Relaxed crystal structures

Ni3AgN (Pm-3m), relaxed in r2SCAN:
{"group": "Pm-3m", "cell": {"a": 3.792}, "sites": [["Ni", "3c", 0, 0.5, 0.5], ["Ag", "1a", 0, 0, 0], ["N", "1b", 0.5, 0.5, 0.5]]}

Ni3PdN (Pm-3m), relaxed in r2SCAN:
{"group": "Pm-3m", "cell": {"a": 3.765}, "sites": [["Ni", "3c", 0, 0.5, 0.5], ["Pd", "1a", 0, 0, 0], ["N", "1b", 0.5, 0.5, 0.5]]}

CoNi3N (Pm-3m), relaxed in r2SCAN:
{"group": "Pm-3m", "cell": {"a": 3.71}, "sites": [["Ni", "3c", 0, 0.5, 0.5], ["Co", "1a", 0, 0, 0], ["N", "1b", 0.5, 0.5, 0.5]]}

Co3IrN (Pm-3m), relaxed in r2SCAN:
{"group": "Pm-3m", "cell": {"a": 3.767}, "sites": [["Co", "3c", 0, 0.5, 0.5], ["Ir", "1a", 0, 0, 0], ["N", "1b", 0.5, 0.5, 0.5]]}
